Relaxed structures from a DFT study of an O vacancy holding one H in amorphous In-Ga-Zn oxide (In:Ga:Zn = 1:3:2)

They can include metastable forms and reference structures, such as a clean host or a free molecule. Learned potentials proposed many of the starting structures, and made any amorphous part.

A periodic cell (Ga36HIn12O95Zn24, charge +1), relaxed in r2SCAN:
168
Lattice="12.9185 0 0 0 12.9185 0 0 0 12.9185" pbc="T T T"
O 2.46 2.296 0.078
Ga 10.612 4.726 0.201
O 10.721 11.776 0.247
O 2.109 5.207 0.403
Zn 4.815 8.882 0.524
H 11.56 3.297 0.623
Zn 6.458 1.33 0.708
O 6.656 3.18 0.676
Zn 6.95 6.628 0.674
O 4.759 10.917 0.69
O 7.151 12.394 0.686
Ga 11.066 1.693 0.83
O 1.341 7.927 0.962
O 0.629 10.804 1.217
In 2.698 11.379 1.178
O 11.502 8.147 1.278
O 12.55 0.739 1.368
O 8.609 9.873 1.448
Ga 12.1 11.878 1.45
In 9.029 12.072 1.426
O 5.389 5.615 1.491
Zn 1.361 1.644 1.657
O 9.731 1.226 1.963
Ga 5.594 3.903 2.033
O 10.548 5.133 1.982
Ga 5.823 11.97 1.964
O 7.916 7.24 2.131
Ga 0.021 7.439 2.158
O 2.49 0.197 2.312
Zn 10.227 9.176 2.331
O 0.639 3.307 2.417
In 2.139 4.761 2.445
O 5.146 8.356 2.354
O 5.944 0.845 2.612
O 3.89 3.445 2.752
Zn 7.069 8.887 2.801
Ga 12.037 4.306 2.901
O 2.673 10.207 2.922
O 11.415 10.831 2.904
O 0.222 5.821 2.999
Ga 4.994 6.66 2.955
Zn 9.299 6.351 3.098
O 6.027 10.726 3.244
O 3.177 6.333 3.435
Zn 2.672 8.294 3.406
Zn 0.622 10.372 3.415
O 6.665 3.668 3.52
O 8.724 11.844 3.466
O 0.622 8.439 3.608
Zn 10.019 1.779 3.878
O 10.155 8.018 3.873
Ga 6.717 1.834 3.982
Zn 4.274 10.369 4.149
Ga 2.405 12.767 4.122
O 11.071 3.497 4.237
Ga 10.338 11.592 4.247
Ga 3.74 2.659 4.441
O 6.019 6.398 4.442
O 11.115 0.258 4.627
Zn 7.344 11.141 4.617
O 0.814 11.922 4.616
O 2.292 1.552 4.805
O 8.308 1.693 4.812
O 8.841 5.339 4.762
O 7.473 9.098 4.834
O 3.916 12.095 4.842
Ga 7.04 4.92 4.943
O 3.915 8.666 4.991
Zn 12.865 7.381 5.08
O 5.3 1.923 5.228
Ga 9.258 8.736 5.281
Ga 10.43 4.728 5.526
Zn 3.164 5.728 5.457
O 3.042 3.874 5.623
O 9.928 10.477 5.652
Ga 12.588 12.902 5.679
O 11.694 6.056 5.932
In 5.814 8.068 5.87
O 1.527 6.665 6.136
O 6.763 12.225 6.072
Zn 4.79 0.107 6.22
O 12.616 8.897 6.377
Zn 8.032 0.8 6.51
O 6.255 4.318 6.477
O 12.753 1.523 6.593
In 1.825 2.421 6.742
O 4.245 6.699 6.763
In 2.776 8.205 6.832
O 9.483 7.928 6.891
O 2.332 10.245 7.004
Ga 5.472 2.768 7.134
O 10.34 3.874 7.143
O 9.749 0.285 7.206
Zn 0.314 5.511 7.201
O 6.958 6.944 7.208
O 3.865 1.624 7.337
O 5.505 9.654 7.336
O 12.444 11.764 7.322
Ga 0.555 10.181 7.358
Ga 6.442 11.219 7.606
In 10.134 11.22 7.637
In 10.836 1.956 7.662
In 11.412 7.835 7.689
O 6.838 1.683 7.843
O 0.813 3.841 7.872
In 5.514 5.761 8.097
O 4.901 12.222 8.142
Ga 8.303 7.533 8.249
O 8.088 10.998 8.363
O 4.911 3.848 8.646
In 3.885 10.384 8.642
Zn 10.572 5.023 8.713
O 10.703 9.506 8.701
Zn 0.164 0.082 8.802
O 1.619 1.406 8.78
O 12.232 6.296 8.758
Ga 3.394 0.631 8.865
O 3.081 8.445 8.956
O 0.388 9.453 9.12
O 9.165 6.184 9.198
O 11.971 1.597 9.421
O 9.28 2.234 9.394
Ga 0.417 2.934 9.441
Ga 7.568 1.621 9.536
O 2.63 11.913 9.451
O 7.775 8.386 9.8
O 5.436 6.86 9.919
O 10.29 11.626 10.016
O 11.558 4.018 10.072
Ga 1.678 8.505 10.103
Ga 11.752 10.155 10.07
Ga 8.468 11.447 10.112
Ga 4.916 3.149 10.311
O 3.925 1.585 10.384
Ga 6.059 8.535 10.449
O 5.245 10.203 10.404
O 7.342 12.915 10.398
O 12.802 11.791 10.505
Zn 12.819 5.594 10.602
Ga 10.452 2.703 10.7
O 6.726 2.852 10.722
O 1.151 3.947 10.793
Zn 8.36 6.698 10.848
Ga 1.665 11.474 10.935
O 1.281 6.979 11.037
Zn 11.194 12.61 11.408
O 4.164 4.266 11.54
O 1.908 9.753 11.508
Zn 4.955 6.046 11.598
O 11.882 9.122 11.603
O 7.89 10.65 11.639
In 5.992 11.716 11.752
O 7.06 5.627 11.931
O 10.753 1.434 11.97
Ga 3.41 1.022 12.111
O 9.366 3.844 12.055
Ga 2.412 3.881 12.081
Ga 7.5 3.858 12.087
O 11.568 5.979 12.185
O 9.247 7.761 12.248
O 2.328 12.469 12.306
O 3.934 7.468 12.448
Ga 11.046 7.723 12.445
O 6.501 8.388 12.416
O 5.062 0.501 12.582
Ga 2.225 6.923 12.635
Ga 8.183 9.194 12.697
Zn 0.465 9.377 12.838

A periodic cell (Ga36HIn12O95Zn24, charge +1), relaxed in HSE06:
168
Lattice="12.9185 0 0 0 12.9185 0 0 0 12.9185" pbc="T T T"
O 2.471 2.289 0.059
Ga 10.613 4.725 0.211
O 10.723 11.811 0.261
O 2.119 5.201 0.396
Zn 4.813 8.879 0.526
Zn 6.436 1.318 0.71
O 6.64 3.172 0.677
H 11.565 3.297 0.651
Zn 6.933 6.634 0.681
O 4.747 10.924 0.703
O 7.155 12.382 0.688
Ga 11.066 1.68 0.829
O 1.324 7.916 0.942
O 0.633 10.816 1.21
In 2.696 11.394 1.191
O 11.498 8.137 1.28
O 12.549 0.74 1.38
O 8.622 9.879 1.429
In 9.027 12.07 1.428
O 5.395 5.613 1.514
Ga 12.104 11.882 1.457
Zn 1.363 1.648 1.644
O 9.732 1.215 1.954
Ga 5.593 3.902 2.039
O 10.558 5.134 1.985
Ga 5.833 11.952 1.96
O 7.927 7.244 2.121
Ga 0.022 7.437 2.152
O 2.487 0.199 2.321
Zn 10.225 9.171 2.329
O 0.655 3.315 2.415
In 2.142 4.766 2.431
O 5.151 8.344 2.353
O 5.95 0.827 2.611
O 3.89 3.453 2.762
Zn 7.067 8.866 2.821
Ga 12.048 4.303 2.895
O 2.671 10.2 2.914
O 11.424 10.833 2.904
O 0.232 5.816 2.974
Ga 4.988 6.657 2.969
Zn 9.298 6.351 3.105
O 6.026 10.722 3.25
O 3.174 6.325 3.438
Zn 2.669 8.291 3.429
Zn 0.631 10.37 3.412
O 6.662 3.664 3.523
O 8.739 11.817 3.458
O 0.622 8.43 3.605
Zn 10.017 1.767 3.872
O 10.131 8.031 3.881
Ga 6.709 1.831 3.977
Zn 4.264 10.373 4.147
Ga 2.402 12.778 4.129
O 11.074 3.491 4.22
Ga 10.346 11.58 4.247
O 6.023 6.403 4.448
Ga 3.738 2.671 4.451
O 11.11 0.243 4.641
Zn 7.348 11.14 4.614
O 0.813 11.932 4.61
O 2.301 1.556 4.818
O 8.298 1.671 4.798
O 8.841 5.32 4.761
Ga 7.04 4.919 4.943
O 7.468 9.096 4.853
O 3.897 12.09 4.854
O 3.92 8.666 5.002
Zn 12.87 7.385 5.096
O 5.298 1.928 5.22
Ga 9.252 8.739 5.297
Ga 10.436 4.71 5.516
Zn 3.147 5.729 5.473
O 3.03 3.876 5.628
O 9.923 10.48 5.66
Ga 12.589 12.902 5.68
O 11.701 6.032 5.909
In 5.81 8.069 5.878
O 6.768 12.22 6.076
Zn 4.797 0.111 6.212
O 1.529 6.685 6.162
O 12.599 8.896 6.385
Zn 8.037 0.803 6.509
O 6.251 4.318 6.472
O 12.759 1.52 6.591
In 1.828 2.424 6.743
O 4.245 6.702 6.769
In 2.79 8.206 6.846
O 9.485 7.927 6.906
O 2.322 10.226 7.018
Ga 5.485 2.771 7.141
O 10.348 3.856 7.132
O 9.757 0.295 7.221
Zn 0.294 5.511 7.199
O 6.946 6.945 7.208
O 3.882 1.634 7.338
O 5.503 9.658 7.342
O 12.455 11.765 7.316
Ga 0.547 10.174 7.362
Ga 6.441 11.219 7.606
In 10.126 11.232 7.634
In 10.849 1.955 7.669
In 11.407 7.857 7.702
O 6.851 1.692 7.849
O 0.822 3.842 7.868
In 5.51 5.765 8.094
O 4.898 12.219 8.136
Ga 8.295 7.51 8.248
O 8.089 11.018 8.366
O 4.938 3.857 8.649
In 3.887 10.391 8.643
Zn 10.549 5.016 8.703
O 12.198 6.302 8.744
O 10.718 9.538 8.689
Zn 0.175 0.087 8.792
O 1.634 1.408 8.761
Ga 3.405 0.635 8.857
O 3.08 8.464 8.959
O 0.379 9.442 9.119
O 9.127 6.155 9.197
O 11.99 1.605 9.403
O 9.285 2.235 9.41
Ga 0.425 2.936 9.43
Ga 7.575 1.628 9.543
O 2.642 11.918 9.455
O 7.771 8.379 9.788
O 5.441 6.869 9.909
O 10.29 11.621 10.035
O 11.548 4.021 10.063
Ga 1.675 8.507 10.1
Ga 11.755 10.163 10.074
Ga 8.47 11.455 10.114
Ga 4.919 3.15 10.308
O 7.351 0.002 10.401
O 3.927 1.588 10.376
Ga 6.064 8.542 10.444
O 5.25 10.208 10.405
O 12.811 11.793 10.497
Zn 12.804 5.593 10.598
Ga 10.444 2.723 10.714
O 6.725 2.853 10.729
O 1.139 3.939 10.794
Zn 8.351 6.701 10.852
Ga 1.671 11.477 10.932
O 1.284 6.977 11.025
Zn 11.199 12.618 11.408
O 4.15 4.271 11.515
O 1.898 9.755 11.495
Zn 4.946 6.052 11.578
O 11.875 9.126 11.604
O 7.876 10.644 11.624
In 6.001 11.715 11.745
O 7.057 5.623 11.941
O 10.799 1.455 11.963
Ga 3.416 1.012 12.096
O 9.36 3.838 12.078
Ga 2.41 3.876 12.07
Ga 7.493 3.858 12.098
O 11.547 5.98 12.184
O 9.248 7.777 12.234
O 2.34 12.46 12.306
Ga 11.041 7.728 12.448
O 6.499 8.392 12.411
O 3.925 7.46 12.453
O 5.07 0.488 12.553
Ga 2.218 6.916 12.626
Ga 8.18 9.198 12.692
Zn 0.469 9.383 12.834

A periodic cell (Ga36In12O96Zn24), relaxed in r2SCAN:
168
Lattice="12.9185 0 0 0 12.9185 0 0 0 12.9185" pbc="T T T"
O 4.928 0.349 0.116
O 2.401 2.267 0.079
O 10.743 11.822 0.222
Ga 10.359 4.818 0.263
O 2.046 5.157 0.376
Zn 4.752 8.779 0.398
O 4.676 10.724 0.394
O 7.254 12.6 0.629
O 6.831 3.08 0.705
Zn 7.429 6.22 0.77
Ga 11.052 1.764 0.889
O 1.304 7.904 0.881
In 2.736 11.273 1.092
O 11.432 3.57 1.164
O 0.599 10.802 1.208
In 8.969 11.732 1.246
Zn 7.722 1.524 1.349
O 11.461 8.08 1.253
O 5.498 5.459 1.409
O 9.202 5.576 1.418
O 8.515 9.658 1.381
Ga 12.091 11.901 1.472
O 12.481 0.776 1.551
Zn 1.411 1.556 1.688
Ga 5.694 12.496 1.716
O 9.573 1.314 1.913
Ga 5.676 3.751 2.025
Ga 0.022 7.354 2.083
O 2.575 0.105 2.283
O 4.846 8.397 2.329
Zn 10.254 9.142 2.313
In 2.294 4.743 2.405
O 7.274 7.296 2.353
Zn 6.821 9.187 2.646
O 6.22 1.133 2.655
O 0.997 3.15 2.712
O 3.974 3.329 2.732
Ga 12.278 3.987 2.792
O 0.137 5.671 2.765
Ga 5.385 6.691 2.784
O 11.319 10.816 2.848
O 2.639 10.171 2.872
O 5.868 11.057 2.92
Zn 8.926 6.482 3.146
Zn 2.909 8.227 3.217
O 8.669 11.807 3.315
O 3.29 6.277 3.371
Zn 0.669 10.282 3.363
O 0.593 8.353 3.531
O 6.701 3.761 3.601
O 9.877 8.067 3.831
Zn 10.01 1.829 3.881
Zn 4.265 10.4 4.019
O 11.033 3.567 4.087
Ga 2.399 12.714 4.099
Ga 6.754 1.99 4.179
Ga 10.255 11.631 4.172
Ga 3.717 2.646 4.436
Zn 7.132 11.36 4.407
O 5.892 6.372 4.526
O 0.77 11.898 4.526
O 11.088 0.273 4.553
O 7.258 9.294 4.734
O 8.793 5.394 4.805
O 2.339 1.475 4.852
O 8.37 1.734 4.914
O 3.903 12.061 4.856
O 3.887 8.74 4.978
Ga 6.998 4.989 5.055
Zn 12.897 7.385 5.053
Ga 9.035 8.894 5.212
O 5.275 1.943 5.304
Zn 3.234 5.742 5.335
Ga 10.434 4.766 5.432
O 3.04 3.875 5.613
O 9.857 10.549 5.6
Ga 12.562 12.877 5.622
In 5.732 8.101 5.844
O 11.651 6.112 5.898
O 6.729 12.245 6.04
O 1.52 6.626 6.078
Zn 4.722 0.106 6.242
O 12.591 8.885 6.35
O 12.759 1.492 6.548
Zn 8.026 0.763 6.565
O 6.247 4.3 6.567
In 1.827 2.416 6.74
O 4.181 6.705 6.758
O 9.347 8.077 6.814
In 2.718 8.206 6.772
O 10.349 3.866 7.045
O 2.281 10.241 6.994
O 6.885 6.928 7.15
O 9.772 0.28 7.179
Ga 5.435 2.749 7.194
Zn 0.323 5.539 7.199
O 12.422 11.761 7.279
O 3.838 1.609 7.396
O 5.49 9.639 7.351
Ga 0.507 10.163 7.357
In 10.838 1.964 7.639
In 11.292 7.818 7.573
Ga 6.409 11.213 7.575
In 10.104 11.216 7.611
O 0.764 3.828 7.831
O 6.82 1.656 7.863
In 5.43 5.75 8.095
O 4.869 12.21 8.12
Ga 8.222 7.559 8.175
O 8.059 11.04 8.348
Zn 10.553 5.03 8.617
In 3.848 10.37 8.617
O 4.832 3.814 8.683
O 12.176 6.327 8.696
O 10.684 9.51 8.654
Zn 0.171 0.076 8.762
O 1.623 1.423 8.821
Ga 3.382 0.615 8.929
O 3.028 8.432 8.924
O 9.148 6.216 9.081
O 0.347 9.467 9.118
O 11.967 1.575 9.376
O 9.284 2.14 9.419
Ga 0.389 2.934 9.419
O 2.584 11.896 9.432
Ga 7.551 1.575 9.552
O 7.714 8.389 9.741
O 5.423 6.785 9.923
O 11.53 4.011 9.969
O 10.236 11.612 10.046
Ga 1.626 8.488 10.076
Ga 11.7 10.149 10.06
Ga 8.408 11.419 10.122
Ga 4.886 3.093 10.343
O 5.264 10.222 10.302
Ga 5.974 8.507 10.373
O 7.255 12.87 10.407
O 4.038 1.425 10.513
O 12.76 11.789 10.469
Zn 12.715 5.574 10.603
Ga 10.444 2.722 10.711
O 6.701 2.818 10.684
Zn 8.285 6.65 10.738
O 1.118 3.944 10.769
Ga 1.617 11.464 10.919
O 1.188 6.959 10.99
Zn 11.183 12.672 11.363
O 1.847 9.737 11.486
O 4.148 4.205 11.571
O 11.798 9.12 11.6
Zn 5.056 5.985 11.702
O 7.903 10.683 11.722
In 5.935 11.709 11.794
O 7.088 5.547 11.883
O 10.973 1.522 11.999
O 9.359 3.74 11.979
Ga 2.376 3.839 12.059
Ga 7.504 3.763 12.055
O 11.463 5.942 12.186
O 9.176 7.707 12.158
Ga 3.419 0.963 12.254
O 6.402 8.332 12.268
O 2.244 12.462 12.302
O 3.873 7.349 12.378
Ga 10.974 7.689 12.415
Ga 2.161 6.858 12.568
Ga 8.049 9.075 12.577
Zn 0.401 9.372 12.82

A periodic cell (Ga36HIn12O95Zn24, net moment 1 μB), relaxed in r2SCAN:
168
Lattice="12.9185 0 0 0 12.9185 0 0 0 12.9185" pbc="T T T"
O 2.461 2.243 0.029
Ga 10.285 4.969 0.208
O 10.737 11.811 0.206
O 2.098 5.151 0.366
Zn 4.791 8.793 0.482
O 6.658 3.148 0.644
Zn 6.501 1.304 0.686
Zn 7.335 6.381 0.745
O 4.735 10.892 0.668
O 7.137 12.35 0.682
O 1.301 7.842 0.913
H 11.315 3.973 0.996
Ga 11.219 1.733 1.063
O 11.45 8.068 1.243
O 0.623 10.719 1.167
In 2.68 11.278 1.181
O 5.464 5.582 1.415
O 9.09 5.662 1.365
O 8.595 9.822 1.399
Ga 12.119 11.814 1.411
In 9.031 12.056 1.385
O 12.672 0.636 1.452
Zn 1.523 1.516 1.653
O 9.728 1.133 1.95
Ga 5.741 11.993 1.913
Ga 5.613 3.889 2.018
Ga 12.893 7.281 2.078
O 2.651 0.098 2.325
O 4.616 8.377 2.334
Zn 10.274 9.184 2.29
In 2.237 4.744 2.413
O 7.223 7.374 2.387
O 5.95 0.835 2.589
O 1 3.095 2.641
O 3.948 3.346 2.702
Ga 12.227 3.817 2.735
O 0.046 5.552 2.656
Ga 5.308 6.772 2.83
Zn 7.135 9.21 2.789
O 11.421 10.781 2.883
O 2.566 10.202 2.989
Zn 8.91 6.492 3.127
Zn 2.787 8.199 3.221
O 5.98 10.748 3.215
O 3.221 6.242 3.419
Zn 0.593 10.246 3.434
O 8.709 11.702 3.425
O 6.687 3.662 3.515
O 0.571 8.279 3.528
Zn 9.98 1.752 3.844
O 9.896 8.065 3.801
Ga 6.696 1.832 3.965
O 10.969 3.525 4.049
Zn 4.219 10.294 4.144
Ga 2.415 12.661 4.129
Ga 10.335 11.569 4.215
Ga 3.717 2.61 4.399
O 5.892 6.329 4.515
O 11.098 0.239 4.592
Zn 7.273 11.232 4.63
O 0.783 11.875 4.598
O 2.332 1.446 4.833
O 8.287 1.622 4.779
O 8.781 5.368 4.752
O 7.394 9.195 4.909
O 3.93 12.013 4.874
Ga 6.993 4.9 4.967
O 3.89 8.632 5.025
Zn 12.878 7.363 5.084
O 5.295 1.908 5.211
Ga 9.178 8.803 5.3
Ga 10.426 4.744 5.406
Zn 3.237 5.714 5.362
O 3.044 3.841 5.583
Ga 12.584 12.909 5.643
O 9.961 10.489 5.656
O 11.678 6.044 5.86
In 5.763 8.058 5.886
O 1.516 6.607 6.099
O 6.742 12.253 6.115
Zn 4.774 0.102 6.209
O 12.611 8.895 6.363
Zn 8.029 0.828 6.52
O 12.74 1.545 6.532
O 6.269 4.285 6.512
In 1.83 2.418 6.713
O 4.203 6.665 6.786
In 2.722 8.157 6.802
O 9.47 7.974 6.889
O 10.326 3.865 7.039
O 2.313 10.22 6.984
Ga 5.452 2.749 7.128
O 9.761 0.334 7.187
Zn 0.279 5.498 7.163
O 6.935 6.913 7.177
O 3.882 1.603 7.322
Ga 0.542 10.191 7.347
O 12.446 11.78 7.308
O 5.512 9.646 7.383
Ga 6.429 11.221 7.642
In 10.134 11.281 7.622
In 10.862 1.986 7.693
In 11.389 7.909 7.723
O 6.855 1.703 7.848
O 0.789 3.829 7.841
In 5.481 5.744 8.103
Ga 8.267 7.529 8.212
O 4.873 12.213 8.154
O 8.098 11.072 8.376
O 4.85 3.829 8.622
Zn 10.542 5.03 8.612
In 3.844 10.361 8.61
O 1.643 1.408 8.73
O 12.191 6.313 8.7
O 10.669 9.591 8.723
Zn 0.213 0.064 8.792
Ga 3.401 0.602 8.841
O 3.026 8.423 8.926
O 0.334 9.465 9.11
O 9.153 6.193 9.155
O 12.011 1.553 9.415
Ga 0.408 2.93 9.417
O 2.578 11.896 9.418
Ga 7.587 1.648 9.535
O 9.334 2.177 9.471
O 7.72 8.388 9.749
O 5.415 6.829 9.915
O 11.544 4.008 9.957
Ga 1.624 8.479 10.071
Ga 11.723 10.25 10.093
Ga 8.497 11.538 10.118
O 10.315 11.749 10.065
Ga 4.882 3.131 10.283
O 7.33 0.04 10.416
O 3.933 1.538 10.368
Ga 5.998 8.526 10.408
O 5.204 10.211 10.361
O 12.815 11.826 10.528
Zn 12.719 5.581 10.59
O 6.695 2.868 10.672
Ga 10.45 2.788 10.795
O 1.116 3.935 10.781
Zn 8.31 6.707 10.791
Ga 1.667 11.446 10.937
O 1.193 6.961 11.007
Zn 11.255 12.802 11.421
O 4.153 4.243 11.521
O 1.888 9.714 11.475
O 11.829 9.181 11.6
O 7.888 10.696 11.604
Zn 5.011 6.024 11.662
In 5.967 11.69 11.723
O 7.047 5.625 11.886
Ga 2.403 3.837 12.042
Ga 7.463 3.844 12.048
O 9.308 3.834 11.957
Ga 3.427 0.971 12.091
O 11.082 1.664 12.123
O 11.377 6.04 12.055
O 9.156 7.81 12.194
O 3.881 7.435 12.344
O 6.422 8.449 12.34
O 2.359 12.412 12.31
Ga 10.96 7.78 12.385
O 5.079 0.476 12.584
Ga 2.196 6.858 12.575
Ga 8.086 9.218 12.631
Zn 0.455 9.296 12.799

A periodic cell (Ga36HIn12O95Zn24, net moment 1 μB), relaxed in HSE06:
168
Lattice="12.9185 0 0 0 12.9185 0 0 0 12.9185" pbc="T T T"
O 2.474 2.238 0.014
Ga 10.284 4.96 0.201
O 10.739 11.822 0.227
O 2.113 5.144 0.361
Zn 4.786 8.783 0.479
O 6.64 3.144 0.647
Zn 6.467 1.296 0.691
O 4.727 10.903 0.686
O 7.144 12.345 0.685
Zn 7.354 6.356 0.755
O 1.276 7.826 0.891
H 11.308 3.934 0.953
Ga 11.216 1.741 1.053
O 11.446 8.063 1.241
O 0.63 10.734 1.157
In 2.681 11.294 1.196
O 12.667 0.645 1.436
O 5.493 5.584 1.445
O 9.108 5.66 1.37
O 8.612 9.83 1.382
Ga 12.127 11.824 1.418
In 9.034 12.065 1.388
Zn 1.519 1.525 1.641
O 9.738 1.125 1.946
Ga 5.762 11.969 1.916
Ga 5.612 3.891 2.033
Ga 12.888 7.272 2.071
O 2.628 0.099 2.335
O 4.602 8.354 2.327
Zn 10.291 9.193 2.289
In 2.235 4.746 2.403
O 7.239 7.393 2.379
O 5.952 0.813 2.591
O 0.028 5.536 2.613
O 1.015 3.101 2.651
O 3.95 3.355 2.716
Ga 12.239 3.803 2.748
Ga 5.368 6.798 2.829
Zn 7.214 9.228 2.81
O 11.436 10.788 2.885
O 2.568 10.187 2.976
Zn 8.922 6.491 3.134
Zn 2.8 8.18 3.232
O 5.996 10.734 3.22
O 3.174 6.225 3.443
Zn 0.607 10.238 3.431
O 8.726 11.668 3.417
O 6.688 3.655 3.522
O 0.556 8.267 3.522
Zn 9.977 1.739 3.842
O 9.87 8.089 3.803
Ga 6.685 1.827 3.962
O 10.973 3.508 4.047
Zn 4.214 10.296 4.134
Ga 2.411 12.674 4.138
Ga 10.345 11.557 4.218
Ga 3.71 2.623 4.413
O 5.92 6.343 4.513
O 11.097 0.223 4.605
Zn 7.282 11.233 4.638
O 0.786 11.88 4.601
O 8.789 5.349 4.749
O 8.275 1.592 4.762
O 2.338 1.451 4.85
O 7.406 9.197 4.933
O 3.919 12.012 4.874
Ga 6.998 4.9 4.967
O 3.906 8.639 5.038
Zn 12.885 7.371 5.103
O 5.29 1.914 5.207
Ga 9.186 8.805 5.323
Ga 10.434 4.724 5.403
Zn 3.199 5.715 5.378
O 3.031 3.838 5.601
Ga 12.586 12.906 5.648
O 9.96 10.494 5.667
O 11.699 6.007 5.824
In 5.766 8.062 5.89
O 1.514 6.639 6.143
O 6.743 12.251 6.121
Zn 4.774 0.106 6.201
O 12.583 8.903 6.369
Zn 8.031 0.833 6.522
O 12.742 1.538 6.535
O 6.267 4.288 6.505
In 1.827 2.419 6.72
O 4.208 6.665 6.784
In 2.749 8.163 6.816
O 9.485 7.965 6.906
O 10.331 3.85 7.036
O 2.303 10.205 6.999
Ga 5.461 2.755 7.133
O 9.766 0.342 7.2
Zn 0.258 5.496 7.163
O 6.928 6.922 7.177
O 3.895 1.612 7.325
Ga 0.535 10.184 7.349
O 12.454 11.779 7.306
O 5.51 9.651 7.39
Ga 6.426 11.223 7.645
In 10.127 11.294 7.621
In 10.87 1.985 7.696
O 0.79 3.829 7.841
In 11.394 7.942 7.752
O 6.864 1.716 7.851
In 5.481 5.751 8.095
O 4.867 12.211 8.147
Ga 8.266 7.51 8.212
O 8.098 11.09 8.376
O 4.875 3.842 8.622
Zn 10.517 5.022 8.612
In 3.846 10.37 8.612
O 1.652 1.408 8.714
O 12.151 6.318 8.689
O 10.674 9.623 8.72
Zn 0.217 0.071 8.786
Ga 3.405 0.605 8.834
O 3.028 8.443 8.931
O 0.319 9.445 9.104
O 9.107 6.159 9.156
O 12.021 1.563 9.4
Ga 0.406 2.936 9.412
O 2.588 11.9 9.426
Ga 7.588 1.653 9.54
O 9.334 2.177 9.478
O 7.724 8.388 9.738
O 5.428 6.844 9.898
O 11.532 4.007 9.958
Ga 1.622 8.479 10.066
Ga 11.723 10.258 10.101
Ga 8.5 11.547 10.117
O 10.314 11.748 10.083
Ga 4.879 3.133 10.274
O 7.335 0.044 10.411
O 3.924 1.547 10.359
Ga 6.007 8.54 10.398
O 5.213 10.223 10.355
O 12.821 11.826 10.523
Zn 12.704 5.581 10.59
O 6.685 2.863 10.676
Ga 10.437 2.798 10.801
O 1.106 3.926 10.785
Zn 8.293 6.71 10.794
Ga 1.67 11.449 10.936
O 1.198 6.955 10.991
Zn 11.253 12.799 11.434
O 4.139 4.249 11.494
O 1.87 9.716 11.461
Zn 5.002 6.033 11.631
O 11.817 9.182 11.6
O 7.882 10.698 11.593
In 5.977 11.689 11.717
O 7.035 5.619 11.892
Ga 2.401 3.832 12.034
O 9.289 3.833 11.959
Ga 3.431 0.962 12.076
O 11.069 1.668 12.118
Ga 7.446 3.84 12.052
O 11.36 6.046 12.053
O 9.148 7.817 12.192
O 3.869 7.427 12.341
O 6.416 8.47 12.327
O 2.37 12.404 12.31
Ga 10.948 7.783 12.389
O 5.086 0.466 12.545
Ga 2.187 6.85 12.566
Ga 8.082 9.225 12.624
Zn 0.452 9.302 12.798
